Relaxed surfaces of TeO2 (P212121)

Miller indices refer to the conventional cell with roughly a = 4.9 Å, b = 8.6 Å, c = 4.3 Å. A slab's termination, or an adsorbate's site, needn't be the most stable one. Unless it was free, the lattice is the bulk crystal's, which may come from another functional.

A (110) slab (24 O and 12 Te atoms), relaxed in r2SCAN+D4:
36
Lattice="4.3801 0 0 0 9.9536 0 0 0 25.4616" pbc="T T F"
Te 2.844 4.147 7.338
O 2.913 5.996 7.275
O 3.547 1.502 7.454
O 1.02 4.018 7.934
Te 1.621 7.789 7.925
O 3.378 8.52 8.041
O 1.18 9.643 8.594
Te 3.77 0.428 8.886
O 3.224 3.975 9.227
O 1.415 7.019 9.61
O 0.843 1.961 9.915
Te 0.613 3.774 10.017
Te 2.696 6.73 11.355
O 2.954 8.558 11.533
O 3.624 3.632 11.635
O 0.949 6.533 12.1
Te 1.638 0.212 12.173
O 3.376 0.951 12.421
O 1.186 2.034 13.04
Te 3.828 2.773 13.289
O 3.139 6.406 13.361
O 1.434 9.306 13.827
O 0.764 4.38 13.929
Te 0.505 6.208 14.107
Te 2.803 9.164 15.445
O 3.033 1.024 15.547
O 3.605 5.92 15.852
O 1.034 8.963 16.234
Te 1.58 2.557 16.575
O 3.37 3.296 16.868
O 1.188 4.418 17.421
Te 3.811 5.15 17.537
O 3.21 8.92 17.528
O 1.357 1.483 18.008
Te 0.654 8.792 18.123
O 0.723 6.943 18.186

A (100) slab (24 O and 12 Te atoms), relaxed in r2SCAN+D4:
36
Lattice="4.3801 0 0 0 8.6981 0 0 0 28.5133" pbc="T T F"
Te 1.514 3.602 7.287
O 3.336 4.024 7.625
O 1.395 1.968 8.115
O 3.511 6.913 8.385
O 1.132 4.785 8.738
Te 3.735 5.427 9.352
Te 2.721 0.785 9.543
O 0.958 0.325 10.128
O 2.95 2.328 10.57
O 0.756 6.26 10.724
O 3.151 8.308 11.162
Te 0.526 7.812 11.736
Te 1.661 3.385 11.939
O 3.399 3.952 12.496
O 1.424 1.879 13.002
O 3.602 6.721 13.093
O 1.208 4.645 13.545
Te 3.842 5.172 14.097
Te 2.728 0.823 14.417
O 0.982 0.296 14.968
O 2.968 2.372 15.421
O 0.766 6.228 15.512
O 3.172 8.301 16.017
Te 0.529 7.734 16.574
Te 1.664 3.463 16.777
O 3.42 3.959 17.351
O 1.434 1.911 17.789
O 3.62 6.677 17.943
O 1.232 4.674 18.385
Te 3.849 5.134 18.97
Te 2.835 1.078 19.161
O 1.058 0.436 19.775
O 3.059 2.564 20.128
O 0.795 6.317 20.398
O 3.234 8.373 20.888
Te 0.676 7.951 21.227

A (001) slab (24 O and 12 Te atoms), relaxed in r2SCAN+D4:
36
Lattice="4.839 0 0 0 8.6981 0 0 0 27.6078" pbc="T T F"
O 3.24 1.215 7.316
O 0.731 2.391 7.876
Te 2.437 3.085 7.974
Te 4.327 0.811 8.794
O 2.894 8.233 9.318
O 1.852 4.37 9.351
O 3.377 2.323 9.573
O 0.922 6.826 9.942
Te 0.12 5.159 9.996
Te 2.457 7.69 11.095
O 3.425 6.111 11.267
O 4.16 0.212 11.448
O 0.596 4.535 11.712
O 1.244 1.85 11.9
Te 2.273 3.383 12.183
Te 4.727 0.793 13.168
O 3.656 2.299 13.428
O 3.143 8.235 13.688
O 1.696 3.886 13.92
O 1.183 6.648 14.18
Te 0.112 5.142 14.44
Te 2.566 7.732 15.425
O 3.595 6.199 15.708
O 4.243 0.186 15.896
O 0.679 4.561 16.16
O 1.414 1.762 16.341
Te 2.381 3.341 16.513
Te 4.719 0.81 17.612
O 3.917 2.477 17.666
O 1.462 6.672 18.034
O 2.987 0.02 18.257
O 1.945 3.884 18.29
Te 0.512 5.16 18.814
Te 2.402 7.435 19.634
O 4.108 6.74 19.731
O 1.599 5.564 20.291

A (101) slab (32 O and 16 Te atoms), relaxed in r2SCAN+D4:
48
Lattice="6.5269 0 0 0 8.6981 0 0 0 26.6129" pbc="T T F"
O 0.32 4.021 6.781
Te 5.583 2.792 7.146
Te 2.631 5.169 7.376
O 0.481 1.24 7.49
O 4.206 4.217 7.824
O 3.201 6.887 7.835
O 5.124 8.493 8.636
O 1.85 4.813 9.043
O 5.623 2.556 9.157
Te 0.139 0.937 9.311
O 2.013 2.033 9.632
Te 3.613 7.92 9.639
Te 2.684 3.525 10.493
O 4.268 6.398 10.492
Te 6.14 5.334 10.573
O 4.581 0.467 11.07
O 0.532 6.872 11.075
O 1.127 4.137 11.386
O 2.34 8.429 12.042
O 5.36 4.817 12.234
O 2.873 2.488 12.325
Te 3.849 0.949 12.756
O 5.701 2.064 12.758
Te 0.742 7.946 12.958
Te 6.259 3.597 13.655
Te 3.153 5.298 13.857
O 1.301 6.413 13.855
O 4.128 6.837 14.288
O 1.642 0.468 14.378
O 4.662 4.08 14.571
O 5.875 8.487 15.226
O 6.47 2.522 15.538
O 2.42 4.816 15.543
Te 0.862 0.985 16.04
O 2.733 2.049 16.121
Te 4.318 7.874 16.119
Te 3.389 3.571 16.974
O 4.988 6.382 16.981
Te 0.335 5.286 17.302
O 1.378 6.905 17.456
O 5.152 0.464 17.569
O 1.878 4.144 17.977
O 3.801 2.538 18.778
O 2.796 8.567 18.789
O 6.521 5.589 19.123
Te 4.371 0.82 19.237
Te 1.419 7.141 19.467
O 0.155 8.37 19.832
